Relaxed surfaces of Nb4ZnSi (P4/mcc)

Miller indices refer to the conventional cell with roughly a = 6.3 Å, c = 5.2 Å. A slab's termination, or an adsorbate's site, needn't be the most stable one. Unless it was free, the lattice is the bulk crystal's, which may come from another functional.

A (100) slab (16 Nb, 4 Si and 4 Zn atoms), relaxed in RPBE with the first 16 atoms held:
24
Lattice="5.1667 0 0 0 6.2759 0 0 0 26.3071" pbc="T T F"
Zn 1.292 0 5.998
Zn 3.875 0 5.998
Nb 2.583 2.23 7.243
Nb 0 4.046 7.243
Nb 0 1.024 8.318
Nb 2.583 5.252 8.318
Si 1.292 3.138 9.278
Si 3.875 3.138 9.278
Nb 2.583 1.025 10.228
Nb 0 5.251 10.228
Nb 0 2.188 11.391
Nb 2.583 4.088 11.391
Zn 1.292 0 12.416
Zn 3.875 0 12.416
Nb 2.583 2.188 13.441
Nb 0 4.088 13.441
Nb 0 1.04 14.591
Nb 2.583 5.236 14.591
Si 1.292 3.138 15.587
Si 3.875 3.138 15.587
Nb 2.583 0.966 16.488
Nb 0 5.31 16.488
Nb 0 1.77 17.447
Nb 2.583 4.506 17.447

A (100) slab with N added as an adsorbate (1 N, 16 Nb, 4 Si and 4 Zn atoms), relaxed in RPBE with the first 16 atoms held:
25
Lattice="5.1667 0 0 0 6.2759 0 0 0 26.3071" pbc="T T F"
Zn 1.292 0 5.998
Zn 3.875 0 5.998
Nb 2.583 2.23 7.243
Nb 0 4.046 7.243
Nb 0 1.024 8.318
Nb 2.583 5.252 8.318
Si 1.292 3.138 9.278
Si 3.875 3.138 9.278
Nb 2.583 1.025 10.228
Nb 0 5.251 10.228
Nb 0 2.188 11.391
Nb 2.583 4.088 11.391
Zn 1.292 0 12.416
Zn 3.875 0 12.416
Nb 2.583 2.188 13.441
Nb 0 4.088 13.441
Nb 5.152 1.059 14.562
Nb 2.598 5.217 14.562
Si 1.291 3.138 15.629
Si 3.875 3.138 15.602
Nb 2.541 0.962 16.469
Nb 0.043 5.314 16.469
Nb 5.012 1.684 17.493
Nb 2.739 4.591 17.493
N 3.874 -0.001 17.86

A (112) slab (32 Nb, 8 Si and 8 Zn atoms), relaxed in RPBE:
48
Lattice="8.8755 0 0 0 10.2698 0 0 0 22.8828" pbc="T T F"
Zn 8.761 2.069 7.813
Zn 4.552 7.204 7.813
Nb 2.308 0.666 7.895
Si 4.477 2.133 7.945
Nb 2.129 5.801 7.895
Si 8.836 7.268 7.945
Nb 8.128 4.772 8.206
Nb 5.185 9.907 8.206
Nb 5.396 4.587 8.366
Nb 7.917 9.722 8.366
Nb 2.243 3.24 8.813
Nb 2.195 8.375 8.813
Nb 6.568 1.907 9.519
Nb 6.745 7.042 9.519
Nb 0.779 0.629 10.228
Nb 3.659 5.764 10.228
Nb 3.707 0.746 10.286
Zn 8.84 3.239 10.309
Nb 0.73 5.881 10.286
Zn 4.473 8.373 10.309
Si 4.453 3.226 10.37
Si 8.86 8.361 10.37
Nb 6.609 4.64 11.065
Nb 6.704 9.775 11.065
Nb 2.266 3.158 11.818
Nb 2.172 8.293 11.818
Si 4.422 4.572 12.513
Si 0.016 9.707 12.513
Nb 8.145 1.917 12.597
Zn 0.035 4.56 12.574
Nb 5.168 7.052 12.597
Zn 4.403 9.694 12.574
Nb 5.217 2.034 12.655
Nb 8.096 7.169 12.655
Nb 2.13 0.756 13.364
Nb 2.308 5.891 13.364
Nb 6.633 4.558 14.07
Nb 6.681 9.693 14.07
Nb 3.479 3.211 14.516
Nb 0.959 8.346 14.516
Nb 0.747 3.026 14.677
Nb 3.691 8.161 14.677
Si 0.039 0.53 14.938
Si 4.399 5.665 14.938
Nb 6.746 1.997 14.988
Nb 6.567 7.132 14.988
Zn 4.323 0.594 15.069
Zn 0.114 5.729 15.069

A (112) slab with N added as an adsorbate (1 N, 32 Nb, 8 Si and 8 Zn atoms), relaxed in RPBE with the first 26 atoms held:
49
Lattice="8.8755 0 0 0 10.2698 0 0 0 22.8828" pbc="T T F"
Nb 2.308 0.666 6.645
Zn 8.761 2.069 6.563
Nb 2.129 5.801 6.645
Zn 4.552 7.204 6.563
Si 4.477 2.133 6.695
Si 8.836 7.268 6.695
Nb 8.128 4.772 6.956
Nb 5.185 9.907 6.956
Nb 5.396 4.587 7.116
Nb 7.917 9.722 7.116
Nb 2.243 3.24 7.563
Nb 2.195 8.375 7.563
Nb 6.568 1.907 8.269
Nb 6.745 7.042 8.269
Nb 0.779 0.629 8.978
Nb 3.707 0.746 9.036
Nb 3.659 5.764 8.978
Nb 0.73 5.881 9.036
Si 4.453 3.226 9.12
Zn 8.84 3.239 9.059
Zn 4.473 8.373 9.059
Si 8.86 8.361 9.12
Nb 6.609 4.64 9.815
Nb 6.704 9.775 9.815
Nb 2.266 3.158 10.568
Nb 2.172 8.293 10.568
Nb 8.1 1.885 11.336
Zn 0.017 4.541 11.326
Si 4.417 4.605 11.262
Nb 5.162 7.09 11.348
Si 0.03 9.685 11.257
Zn 4.372 9.732 11.306
Nb 5.241 2.085 11.436
Nb 8.086 7.143 11.423
Nb 2.123 0.799 12.128
Nb 2.282 5.881 12.125
Nb 6.648 9.647 12.721
Nb 6.635 4.631 12.861
Nb 3.546 3.211 13.267
Nb 0.935 8.311 13.271
Nb 0.63 3.008 13.448
Nb 3.646 8.205 13.414
Si 0.019 0.503 13.684
Si 4.381 5.718 13.677
Zn 4.377 0.601 13.791
Nb 6.527 7.219 13.776
Zn 0.135 5.775 13.906
Nb 6.876 1.992 14.019
N 7.766 3.734 14.356

A (112) slab with N added as an adsorbate (1 N, 32 Nb, 8 Si and 8 Zn atoms), relaxed in RPBE with the first 26 atoms held:
49
Lattice="8.8755 0 0 0 10.2698 0 0 0 22.8828" pbc="T T F"
Nb 2.308 0.666 6.645
Zn 8.761 2.069 6.563
Nb 2.129 5.801 6.645
Zn 4.552 7.204 6.563
Si 4.477 2.133 6.695
Si 8.836 7.268 6.695
Nb 8.128 4.772 6.956
Nb 5.185 9.907 6.956
Nb 5.396 4.587 7.116
Nb 7.917 9.722 7.116
Nb 2.243 3.24 7.563
Nb 2.195 8.375 7.563
Nb 6.568 1.907 8.269
Nb 6.745 7.042 8.269
Nb 0.779 0.629 8.978
Nb 3.707 0.746 9.036
Nb 3.659 5.764 8.978
Nb 0.73 5.881 9.036
Si 4.453 3.226 9.12
Zn 8.84 3.239 9.059
Zn 4.473 8.373 9.059
Si 8.86 8.361 9.12
Nb 6.609 4.64 9.815
Nb 6.704 9.775 9.815
Nb 2.266 3.158 10.568
Nb 2.172 8.293 10.568
Nb 5.282 2.017 11.335
Nb 8.132 1.954 11.344
Si 4.406 4.548 11.289
Zn 0.038 4.582 11.312
Nb 5.187 7.041 11.322
Si 0.017 9.729 11.273
Zn 4.394 9.689 11.315
Nb 8.099 7.181 11.414
Nb 2.145 0.789 12.114
Nb 2.295 5.912 12.107
Nb 6.639 4.575 12.774
Nb 6.666 9.673 12.787
Nb 0.82 3.006 13.331
Nb 0.984 8.366 13.264
Nb 3.677 8.157 13.428
Nb 3.777 3.148 13.507
Si 4.406 5.694 13.647
Si 8.861 0.569 13.664
Zn 0.121 5.713 13.8
Nb 6.556 7.143 13.758
Zn 4.276 0.462 13.939
Nb 6.575 2.012 13.91
N 4.843 2.238 14.841

A (211) slab (24 Nb, 6 Si and 6 Zn atoms), relaxed in RPBE:
36
Lattice="8.1291 0 0 1.5614 10.1504 0 0 0 20.9457" pbc="T T F"
Zn 9.003 7.158 7.173
Si 8.138 2.123 7.4
Nb 4.33 8.999 7.771
Nb 3.913 3.817 7.892
Nb 5.682 1.21 8.064
Nb 6.31 6.103 8.105
Nb 1.556 9.791 8.187
Nb 0.783 4.572 8.31
Zn 7.122 8.653 8.309
Nb 2.365 1.638 8.394
Nb 3.302 6.688 8.434
Si 6.494 3.584 8.53
Zn 4.011 0.011 9.837
Si 4.819 5.068 9.93
Nb 8.84 7.025 9.987
Nb 8.024 2.015 10.137
Nb 3.011 9.321 10.416
Nb 4.957 2.474 10.53
Nb 2.31 4.272 10.454
Nb 5.658 7.523 10.492
Nb 8.073 9.78 10.809
Nb 7.257 4.77 10.958
Si 3.149 6.727 11.015
Zn 2.396 1.633 11.109
Si 1.474 8.211 12.416
Nb 4.666 5.107 12.512
Nb 4.041 0.006 12.552
Zn 0.846 3.142 12.637
Nb 7.185 7.223 12.636
Nb 6.412 2.004 12.758
Nb 1.658 5.692 12.84
Nb 0.724 0.435 12.882
Nb 4.055 7.978 13.054
Nb 3.638 2.796 13.175
Si 7.959 9.672 13.546
Zn 7.094 4.637 13.773

A (211) slab with N added as an adsorbate (1 N, 24 Nb, 6 Si and 6 Zn atoms), relaxed in RPBE with the first 18 atoms held:
37
Lattice="8.1291 0 0 1.5614 10.1504 0 0 0 20.9457" pbc="T T F"
Zn 9.003 7.158 5.923
Si 8.138 2.123 6.15
Nb 4.33 8.999 6.521
Nb 3.913 3.817 6.642
Nb 5.682 1.21 6.814
Nb 6.31 6.103 6.855
Nb 1.556 9.791 6.937
Nb 2.365 1.638 7.144
Nb 0.783 4.572 7.06
Zn 7.122 8.653 7.059
Nb 3.302 6.688 7.184
Si 6.494 3.584 7.28
Zn 4.011 0.011 8.587
Si 4.819 5.068 8.68
Nb 8.84 7.025 8.737
Nb 8.024 2.015 8.887
Nb 2.31 4.272 9.204
Nb 3.011 9.321 9.166
Nb 4.962 2.487 9.268
Nb 5.661 7.536 9.252
Nb 8.083 9.805 9.518
Nb 7.267 4.774 9.716
Si 3.152 6.715 9.77
Zn 2.397 1.623 9.868
Si 1.436 8.2 11.112
Nb 4.699 5.083 11.257
Nb 4.044 0.083 11.397
Zn 0.864 3.096 11.386
Nb 7.129 7.259 11.385
Nb 6.415 2.102 11.514
Nb 1.633 5.673 11.585
Nb 0.866 0.347 11.75
Nb 3.701 2.806 11.921
Nb 3.958 7.875 11.936
Si 8.003 9.748 12.253
Zn 7.139 4.69 12.538
N 4.042 9.728 12.644

A (100) slab (16 Nb, 4 Si and 4 Zn atoms), relaxed in RPBE with the first 12 atoms held:
24
Lattice="5.1667 0 0 0 6.2759 0 0 0 26.3071" pbc="T T F"
Zn 1.292 0 6.014
Zn 3.875 0 6.014
Nb 2.583 2.236 7.261
Nb 0 4.04 7.261
Nb 0 1.03 8.328
Nb 2.583 5.246 8.328
Si 1.292 3.138 9.304
Si 3.875 3.138 9.304
Nb 2.583 1.025 10.228
Nb 0 5.251 10.228
Nb 0 2.188 11.391
Nb 2.583 4.088 11.391
Zn 1.292 0 12.423
Zn 3.875 0 12.423
Nb 2.583 2.216 13.478
Nb 0 4.059 13.478
Nb 0 1.049 14.604
Nb 2.583 5.227 14.604
Si 1.292 3.138 15.632
Si 3.875 3.138 15.632
Nb 2.583 0.961 16.5
Nb 0 5.315 16.5
Nb 0 1.741 17.473
Nb 2.583 4.535 17.473

A (100) slab (16 Nb, 4 Si and 4 Zn atoms), relaxed in RPBE with the first 12 atoms held:
24
Lattice="5.1667 0 0 0 6.2759 0 0 0 26.3071" pbc="T T F"
Nb 0 1.756 6.361
Nb 2.583 4.52 6.361
Nb 2.583 0.965 7.319
Nb 0 5.311 7.319
Si 1.292 3.138 8.216
Si 3.875 3.138 8.216
Nb 0 1.041 9.218
Nb 2.583 5.235 9.218
Nb 2.583 2.188 10.366
Nb 0 4.088 10.366
Zn 1.292 0 11.391
Zn 3.875 0 11.391
Nb 0 2.193 12.422
Nb 2.583 4.083 12.422
Nb 2.583 1.017 13.599
Nb 0 5.259 13.599
Si 1.292 3.138 14.512
Si 3.875 3.138 14.512
Nb 0 1.033 15.491
Nb 2.583 5.243 15.491
Nb 2.583 2.238 16.558
Nb 0 4.038 16.558
Zn 1.292 0 17.803
Zn 3.875 0 17.803

A (100) slab with H added as an adsorbate (1 H, 32 Nb, 8 Si and 8 Zn atoms), relaxed in RPBE with the first 24 atoms held:
49
Lattice="5.1667 6.2759 0 -5.1667 6.2759 0 0 0 26.3071" pbc="T T F"
Zn -3.875 6.276 6.014
Zn -1.292 6.276 6.014
Zn 1.292 6.276 6.014
Zn 3.875 6.276 6.014
Nb 0 4.04 7.261
Nb -2.583 8.512 7.261
Nb 2.583 8.512 7.261
Nb 0 10.316 7.261
Nb 0 1.03 8.328
Nb -2.583 5.246 8.328
Nb 2.583 5.246 8.328
Nb 0 7.306 8.328
Si -1.292 3.138 9.304
Si 1.292 3.138 9.304
Si -1.292 9.414 9.304
Si 1.292 9.414 9.304
Nb 0 5.251 10.228
Nb -2.583 7.301 10.228
Nb 2.583 7.301 10.228
Nb 0 11.527 10.228
Nb 0 2.188 11.391
Nb -2.583 4.088 11.391
Nb 2.583 4.088 11.391
Nb 0 8.464 11.391
Zn -3.874 6.275 12.422
Zn -1.292 6.276 12.423
Zn 1.291 6.277 12.422
Zn 3.875 6.276 12.42
Nb 0.002 4.061 13.49
Nb -2.585 8.491 13.49
Nb 2.594 8.491 13.473
Nb -0.011 10.337 13.473
Nb 0 1.066 14.591
Nb -2.586 5.238 14.603
Nb 2.583 5.21 14.591
Nb 0.002 7.314 14.603
Si -1.287 3.152 15.641
Si -1.296 9.399 15.641
Si 1.292 9.414 15.601
Si 1.292 3.138 15.654
Nb 0.02 5.328 16.535
Nb -2.604 7.224 16.535
Nb 2.594 7.239 16.479
Nb -0.011 11.589 16.479
Nb -0.013 1.717 17.472
Nb -2.641 4.501 17.477
Nb 2.597 4.559 17.472
Nb 0.058 8.051 17.477
H -1.292 6.276 17.853

A (100) slab with H added as an adsorbate (1 H, 32 Nb, 8 Si and 8 Zn atoms), relaxed in RPBE with the first 24 atoms held:
49
Lattice="5.1667 6.2759 0 -5.1667 6.2759 0 0 0 26.3071" pbc="T T F"
Zn -3.875 6.276 6.014
Zn -1.292 6.276 6.014
Zn 1.292 6.276 6.014
Zn 3.875 6.276 6.014
Nb 0 4.04 7.261
Nb -2.583 8.512 7.261
Nb 2.583 8.512 7.261
Nb 0 10.316 7.261
Nb 0 1.03 8.328
Nb -2.583 5.246 8.328
Nb 2.583 5.246 8.328
Nb 0 7.306 8.328
Si -1.292 3.138 9.304
Si 1.292 3.138 9.304
Si -1.292 9.414 9.304
Si 1.292 9.414 9.304
Nb 0 5.251 10.228
Nb -2.583 7.301 10.228
Nb 2.583 7.301 10.228
Nb 0 11.527 10.228
Nb 0 2.188 11.391
Nb -2.583 4.088 11.391
Nb 2.583 4.088 11.391
Nb 0 8.464 11.391
Zn -3.882 6.272 12.425
Zn -1.292 6.276 12.411
Zn 1.299 6.28 12.425
Zn 3.875 6.276 12.431
Nb -0.038 4.073 13.433
Nb -2.545 8.478 13.433
Nb 2.579 8.478 13.518
Nb 0.004 10.35 13.518
Nb 0.004 0.999 14.638
Nb -2.572 5.203 14.59
Nb 2.579 5.277 14.638
Nb -0.011 7.349 14.59
Si 1.292 3.138 15.467
Si -1.293 3.114 15.638
Si -1.291 9.438 15.638
Si 1.292 9.414 15.694
Nb 0.022 5.29 16.438
Nb -2.605 7.262 16.438
Nb 2.589 7.209 16.546
Nb -0.006 11.618 16.546
Nb -2.544 4.6 17.463
Nb -0.039 7.952 17.463
Nb 0.215 2.19 17.592
Nb 2.368 4.086 17.592
H 1.292 3.138 18.952

A (100) slab with N added as an adsorbate (1 N, 32 Nb, 8 Si and 8 Zn atoms), relaxed in RPBE with the first 24 atoms held:
49
Lattice="5.1667 6.2759 0 -5.1667 6.2759 0 0 0 26.3071" pbc="T T F"
Zn -3.875 6.276 6.014
Zn -1.292 6.276 6.014
Zn 1.292 6.276 6.014
Zn 3.875 6.276 6.014
Nb 0 4.04 7.261
Nb -2.583 8.512 7.261
Nb 2.583 8.512 7.261
Nb 0 10.316 7.261
Nb 0 1.03 8.328
Nb -2.583 5.246 8.328
Nb 2.583 5.246 8.328
Nb 0 7.306 8.328
Si -1.292 3.138 9.304
Si 1.292 3.138 9.304
Si -1.292 9.414 9.304
Si 1.292 9.414 9.304
Nb 0 5.251 10.228
Nb -2.583 7.301 10.228
Nb 2.583 7.301 10.228
Nb 0 11.527 10.228
Nb 0 2.188 11.391
Nb -2.583 4.088 11.391
Nb 2.583 4.088 11.391
Nb 0 8.464 11.391
Zn -3.875 6.275 12.423
Zn -1.292 6.276 12.423
Zn 1.292 6.277 12.423
Zn 3.875 6.276 12.415
Nb -0.008 4.065 13.471
Nb -2.576 8.487 13.471
Nb 2.562 8.499 13.501
Nb 0.022 10.328 13.501
Nb -0.023 1.061 14.578
Nb -2.59 5.222 14.603
Nb 2.607 5.215 14.578
Nb 0.006 7.33 14.603
Si -1.295 3.144 15.636
Si 1.292 3.138 15.614
Si -1.288 9.407 15.636
Si 1.292 9.414 15.708
Nb 0.054 5.298 16.498
Nb 2.592 7.218 16.491
Nb -2.638 7.254 16.498
Nb -0.009 11.61 16.491
Nb -0.07 1.741 17.469
Nb 2.653 4.535 17.469
Nb -2.46 4.612 17.534
Nb -0.124 7.94 17.534
N -1.292 6.276 17.878

A (100) slab (16 Nb, 4 Si and 4 Zn atoms), relaxed in r2SCAN with the first 8 atoms held:
24
Lattice="5.1117 0 0 0 6.2222 0 0 0 26.2123" pbc="T T F"
Nb 2.556 1.012 11.453
Nb 0 5.21 11.453
Nb 0 2.16 12.6
Nb 2.556 4.063 12.6
Zn 1.278 0 13.612
Zn 3.834 0 13.612
Nb 2.556 2.16 14.624
Nb 0 4.063 14.624
Zn 1.278 0 7.305
Zn 3.834 0 7.305
Nb 2.556 2.219 8.492
Nb 0 4.003 8.492
Nb 0 1.023 9.556
Nb 2.556 5.199 9.556
Si 1.278 3.111 10.528
Si 3.834 3.111 10.528
Nb 0 1.023 15.763
Nb 2.556 5.199 15.763
Si 1.278 3.111 16.755
Si 3.834 3.111 16.755
Nb 2.556 0.962 17.666
Nb 0 5.26 17.666
Nb 0 1.775 18.618
Nb 2.556 4.447 18.618

A (100) slab (32 Nb, 8 Si and 8 Zn atoms), relaxed in r2SCAN:
48
Lattice="5.1117 0 0 0 12.4444 0 0 0 27.2244" pbc="T T F"
Zn 1.278 0 7.375
Zn 3.834 0 7.375
Nb 2.556 2.262 8.512
Nb 0 4.145 8.531
Nb 2.556 8.299 8.531
Nb 0 10.183 8.512
Nb 2.556 5.294 9.515
Nb 0 7.15 9.515
Nb 0 1.121 9.563
Nb 2.556 11.324 9.563
Si 1.276 3.205 10.535
Si 3.835 3.205 10.535
Si 1.279 9.24 10.535
Si 3.832 9.24 10.535
Nb 2.556 1.06 11.362
Nb 0 11.385 11.362
Nb 0 5.285 11.502
Nb 2.556 7.159 11.502
Nb 0 2.172 12.581
Nb 2.556 4.091 12.628
Nb 0 8.353 12.628
Nb 2.556 10.272 12.581
Zn 1.278 0 13.518
Zn 3.834 0 13.518
Zn 1.278 6.222 13.706
Zn 3.834 6.222 13.706
Nb 2.556 2.131 14.597
Nb 0 4.05 14.644
Nb 2.556 8.394 14.644
Nb 0 10.314 14.597
Nb 0 0.937 15.722
Nb 2.556 11.508 15.722
Nb 2.556 5.162 15.863
Nb 0 7.282 15.863
Si 1.276 3.017 16.69
Si 3.835 3.017 16.69
Si 1.279 9.427 16.69
Si 3.832 9.427 16.69
Nb 2.556 0.928 17.709
Nb 0 5.101 17.661
Nb 2.556 7.343 17.661
Nb 0 11.516 17.709
Nb 0 2.077 18.694
Nb 2.556 3.96 18.712
Nb 0 8.484 18.712
Nb 2.556 10.367 18.694
Zn 1.278 6.222 19.85
Zn 3.834 6.222 19.85

A (112) slab (40 Nb, 10 Si and 10 Zn atoms), relaxed in r2SCAN:
60
Lattice="8.7995 0 0 0 10.1765 0 0 0 25.0149" pbc="T T F"
Nb 6.533 1.947 7.891
Zn 0.077 3.365 7.865
Si 4.34 3.362 7.932
Nb 6.667 7.036 7.891
Si 0.06 8.45 7.932
Zn 4.323 8.453 7.865
Nb 0.881 0.754 8.31
Nb 3.558 0.894 8.256
Nb 3.519 5.842 8.31
Nb 0.841 5.982 8.256
Nb 6.55 4.486 8.806
Nb 6.649 9.574 8.806
Nb 2.245 3.184 9.502
Nb 2.155 8.272 9.502
Nb 8.058 1.905 10.226
Nb 5.118 1.991 10.229
Nb 5.141 6.994 10.226
Nb 8.082 7.08 10.229
Zn -0.001 4.479 10.304
Si 4.38 4.473 10.319
Si 0.02 9.561 10.319
Zn 4.4 9.567 10.304
Nb 2.174 0.764 11.032
Nb 2.226 5.852 11.032
Nb 6.541 4.403 11.793
Nb 6.658 9.491 11.793
Zn 4.44 0.689 12.507
Si 8.779 0.689 12.507
Nb 0.837 3.188 12.516
Nb 3.563 3.278 12.499
Si 4.42 5.777 12.507
Zn 8.759 5.777 12.507
Nb 3.563 8.276 12.516
Nb 0.837 8.366 12.499
Nb 6.658 2.063 13.222
Nb 6.541 7.151 13.222
Nb 2.174 0.614 13.983
Nb 2.226 5.702 13.983
Si 0.02 1.993 14.696
Zn 4.4 1.987 14.711
Zn -0.001 7.075 14.711
Si 4.38 7.081 14.696
Nb 8.082 4.475 14.786
Nb 5.141 4.561 14.788
Nb 5.118 9.563 14.786
Nb 8.058 9.649 14.788
Nb 2.155 3.282 15.513
Nb 2.245 8.37 15.513
Nb 6.649 1.98 16.209
Nb 6.55 7.068 16.209
Nb 0.881 0.623 16.705
Nb 3.519 5.712 16.705
Nb 3.558 0.484 16.759
Nb 0.841 5.572 16.759
Si 0.06 3.104 17.083
Zn 4.323 3.101 17.15
Nb 6.667 4.518 17.124
Zn 0.077 8.189 17.15
Si 4.34 8.192 17.083
Nb 6.533 9.607 17.124

A (101) slab (24 Nb, 6 Si and 6 Zn atoms), relaxed in r2SCAN:
36
Lattice="6.2222 0 0 0 8.0526 0 0 0 25.4213" pbc="T T F"
Zn 6.19 4.173 7.587
Nb 5.187 6.768 7.649
Si 3.026 0.133 7.666
Nb 2.195 2.673 7.661
Nb 5.194 1.571 8.233
Nb 2.292 5.694 8.267
Nb 0.974 0.082 9.34
Nb 4.078 4.07 9.402
Si 3.11 1.609 9.779
Zn 0.024 5.635 9.77
Nb 1.037 3.175 10.049
Nb 4.079 7.278 10.052
Nb 5.214 1.731 11.325
Nb 2.163 5.701 11.378
Si 3.106 3.27 11.711
Zn 0.004 7.294 11.723
Nb 2.151 0.836 12.071
Nb 5.213 4.809 12.131
Nb 1.009 3.362 13.291
Nb 4.071 7.335 13.35
Zn 6.218 0.877 13.698
Si 3.116 4.902 13.71
Nb 4.06 2.47 14.043
Nb 1.008 6.441 14.096
Nb 2.143 0.893 15.369
Nb 5.185 4.996 15.372
Si 3.112 6.562 15.643
Zn 6.198 2.536 15.651
Nb 2.144 4.101 16.019
Nb 5.249 0.037 16.081
Nb 3.93 2.477 17.154
Nb 1.028 6.601 17.188
Nb 1.035 1.403 17.772
Zn 0.033 3.998 17.834
Nb 4.027 5.498 17.76
Si 3.196 8.038 17.755

A (211) slab (40 Nb, 10 Si and 10 Zn atoms), relaxed in r2SCAN:
60
Lattice="8.0526 0 0 1.5631 10.0557 0 0 0 25.778" pbc="T T F"
Si 8.068 2.038 7.346
Zn 8.882 7.074 7.273
Nb 3.872 3.78 7.834
Nb 4.382 8.873 7.774
Nb 5.6 1.162 8.044
Nb 6.237 6.087 8.07
Nb 1.588 9.641 8.24
Nb 0.788 4.49 8.276
Nb 2.369 1.634 8.385
Si 6.422 3.539 8.398
Zn 7.101 8.56 8.397
Nb 3.259 6.653 8.473
Zn 3.997 0.013 9.842
Si 4.775 5.024 9.88
Nb 7.933 1.981 10.019
Nb 8.77 6.944 10.002
Nb 2.341 4.193 10.379
Nb 3.102 9.194 10.397
Nb 4.948 2.487 10.459
Nb 5.636 7.432 10.505
Nb 7.184 4.711 10.772
Nb 8.01 9.742 10.806
Zn 2.403 1.594 11.067
Si 3.149 6.621 11.059
Zn 0.755 3.141 12.297
Si 1.509 8.171 12.276
Nb 4.678 5.008 12.475
Nb 5.541 10.022 12.552
Nb 6.337 2.177 12.846
Nb 7.145 7.29 12.812
Nb 1.597 5.637 12.932
Nb 0.789 0.524 12.966
Nb 3.957 7.847 13.226
Nb 3.256 2.806 13.303
Zn 7.179 4.673 13.481
Si 7.988 9.699 13.502
Si 4.785 1.193 14.719
Zn 5.531 6.22 14.711
Nb 0.75 3.103 15.006
Nb 1.487 8.127 14.972
Nb 2.298 0.382 15.273
Nb 2.986 5.327 15.319
Nb 5.593 3.621 15.399
Nb 6.396 8.676 15.381
Nb 7.217 0.87 15.776
Nb 8.054 5.833 15.759
Si 3.159 2.789 15.898
Zn 3.937 7.8 15.936
Nb 4.675 1.161 17.305
Si 1.512 4.275 17.38
Nb 5.565 6.179 17.393
Zn 2.396 9.309 17.381
Nb 7.146 3.324 17.502
Nb 7.909 8.228 17.538
Nb 1.697 1.726 17.708
Nb 2.334 6.652 17.734
Nb 4.062 4.034 17.944
Nb 5.115 8.996 18.004
Si 7.918 5.776 18.432
Zn 7.105 0.74 18.505

A (001) slab (32 Nb, 8 Si and 8 Zn atoms), relaxed in r2SCAN:
48
Lattice="6.2222 0 0 0 12.4444 0 0 0 25.0033" pbc="T T F"
Zn 6.183 0.267 7.37
Si 3.134 9.252 7.549
Nb 1.064 3.904 8.723
Nb 3.966 5.053 8.744
Nb 1.056 10.398 8.654
Nb 4.066 11.446 8.695
Nb 2.288 1.006 8.771
Nb 2.297 7.109 8.845
Nb 5.299 8.494 8.829
Nb 5.212 2.336 8.865
Zn 6.204 6.132 9.76
Si 3.098 9.374 9.943
Zn 0.024 0.044 9.967
Si 3.067 3.072 10.048
Nb 4.108 7.266 11.141
Nb 1.032 8.313 11.123
Nb 5.17 4.07 11.233
Nb 2.123 5.157 11.243
Nb 5.191 10.301 11.215
Nb 2.154 11.435 11.234
Nb 4.088 1.017 11.257
Nb 1.021 2.141 11.324
Si 3.13 3.09 12.547
Zn 6.217 6.21 12.453
Si 3.093 9.312 12.457
Zn 0.005 12.432 12.551
Nb 2.134 7.239 13.747
Nb 5.202 8.363 13.68
Nb 1.031 4.079 13.788
Nb 4.068 5.213 13.769
Nb 1.052 10.293 13.77
Nb 4.099 11.379 13.761
Nb 2.114 1.043 13.862
Nb 5.19 2.091 13.881
Zn 6.198 6.266 15.036
Si 3.155 9.294 14.956
Si 3.125 3.151 15.06
Zn 0.018 12.354 15.243
Nb 1.01 8.558 16.139
Nb 3.925 0.887 16.158
Nb 0.923 2.271 16.175
Nb 3.934 7.228 16.232
Nb 5.167 4.176 16.35
Nb 2.157 5.224 16.309
Nb 5.158 10.126 16.28
Nb 2.256 11.276 16.259
Si 3.088 3.03 17.454
Zn 0.039 6.489 17.633

A (111) slab (32 Nb, 8 Si and 8 Zn atoms), relaxed in r2SCAN:
48
Lattice="8.0526 0 0 3.2448 7.37 0 0 0 28.0535" pbc="T T F"
Si 3.08 2.175 8.04
Nb 8.432 2.536 7.95
Zn 8.88 5.636 7.982
Nb 5.443 0.981 8.363
Nb 6.41 6.938 8.508
Nb 4.609 4.093 9.053
Nb 3.226 6.499 9.13
Zn 7.218 4.633 9.628
Si 1.565 1.083 9.831
Nb 1.758 3.718 9.781
Nb 7.194 1.992 10.191
Nb 3.957 1.716 10.626
Nb 8.854 6.668 10.649
Nb 5.711 6.381 11.251
Zn 5.613 3.692 11.505
Si 3.253 7.336 11.575
Nb 3.155 4.725 11.78
Nb 1.519 1.962 12.365
Nb 8.074 4.332 12.352
Nb 6.468 1.548 12.986
Zn 4.001 2.6 13.186
Si 9.629 6.298 13.197
Nb 7.187 7.272 13.403
Nb 5.59 4.626 14.034
Nb 4.026 6.9 14.019
Nb 2.428 4.254 14.65
Zn 2.37 1.556 14.867
Si 8.04 5.228 14.856
Nb 7.956 2.609 15.068
Nb 4.852 2.195 15.689
Nb 9.594 7.195 15.701
Nb 6.461 6.801 16.273
Zn 0.758 0.464 16.548
Si 6.363 4.19 16.479
Nb 3.905 5.146 16.802
Nb 2.414 2.44 17.428
Nb 8.815 4.858 17.405
Nb 7.23 2.164 17.863
Si 4.806 3.073 18.222
Nb 4.613 0.438 18.272
Zn 10.451 6.893 18.425
Nb 6.39 5.027 18.923
Nb 1.762 0.064 19.001
Nb 3.206 4.588 19.545
Nb 8.98 3.175 19.691
Si 3.291 1.981 20.014
Nb 5.992 1.62 20.103
Zn 8.789 5.89 20.071

A (110) slab (24 Nb, 6 Si and 6 Zn atoms), relaxed in r2SCAN with the first 12 atoms held:
36
Lattice="5.1117 0 0 0 8.7995 0 0 0 26.6338" pbc="T T F"
Nb 2.556 2.243 11.79
Nb 0 6.557 11.79
Zn 1.278 0 12.601
Zn 3.834 0 12.601
Si 1.278 4.4 12.601
Si 3.834 4.4 12.601
Nb 0 2.243 13.413
Nb 2.556 6.557 13.413
Nb 2.556 0.811 14.844
Nb 2.556 3.588 14.758
Nb 0 5.211 14.758
Nb 0 7.988 14.844
Nb 0 2.145 7.738
Nb 2.556 6.654 7.738
Si 1.278 0 8.111
Si 3.834 0 8.111
Zn 1.278 4.4 8.116
Zn 3.834 4.4 8.116
Nb 2.556 2.116 9.11
Nb 0 6.683 9.11
Nb 0 0.786 10.325
Nb 2.556 8.014 10.325
Nb 0 3.589 10.421
Nb 2.556 5.21 10.421
Nb 0 2.149 16.159
Nb 2.556 6.65 16.159
Si 1.278 0 16.994
Si 3.834 0 16.994
Zn 1.278 4.4 16.992
Zn 3.834 4.4 16.992
Nb 2.556 2.155 17.975
Nb 0 6.645 17.975
Nb 0 0.997 19.029
Nb 2.556 7.803 19.029
Nb 0 3.344 19.08
Nb 2.556 5.455 19.08
